Relaxed point defects in KCN (Pmmn)

Each is one defect in a periodic cell, named by the atoms that it adds and removes. Nearby atoms may have rearranged, and its site needn't be the most stable one. Unless it was free, the lattice is the bulk crystal's, which may come from another functional.

C in place of one N atom (C17K16N15, charge -1), relaxed in r2SCAN:
48
Lattice="0 0 10.5998 -8.3988 6.0841 5.2999 -8.3988 -6.0841 5.2999" pbc="T T T"
C -5.243 -1.491 3.359
K -5.249 1.522 4.121
N -5.226 -1.463 4.533
N -7.343 1.519 6.035
N -3.115 1.519 6.018
C -7.355 -4.566 6.082
K -7.352 -1.682 6.532
K -3.175 -1.529 6.495
K -7.349 4.726 6.531
C -7.347 1.521 7.209
C -3.132 1.52 7.193
C -7.338 -4.556 7.338
C -13.641 -1.55 8.659
C -9.512 -1.462 8.719
C -5.189 -1.461 8.722
C -9.51 4.51 8.718
K -9.384 -4.562 9.291
K -9.438 1.523 9.377
K -5.257 1.523 9.377
K -13.692 1.52 9.463
N -13.623 -1.575 9.834
N -9.473 -1.477 9.893
N -5.233 -1.477 9.895
N -9.472 4.526 9.892
N -7.344 -4.566 11.326
N -11.46 1.519 11.326
N -7.344 1.519 11.332
N -3.23 1.52 11.326
K -7.354 -1.553 11.791
K -11.574 -1.514 11.796
K -3.129 -1.512 11.8
K -7.352 4.595 11.793
C -7.345 -4.564 12.501
C -11.449 1.52 12.501
C -7.347 1.52 12.506
C -3.243 1.52 12.5
C -13.588 -1.575 14.022
C -9.461 -1.49 13.958
C -9.462 4.534 13.958
K -13.701 1.522 14.594
K -9.437 1.522 14.722
K -9.407 -4.563 14.755
N -9.483 -1.462 15.132
N -9.484 4.508 15.132
N -13.632 -1.558 15.196
N -11.569 1.519 16.625
K -11.527 -1.53 17.1
C -11.561 1.521 17.8
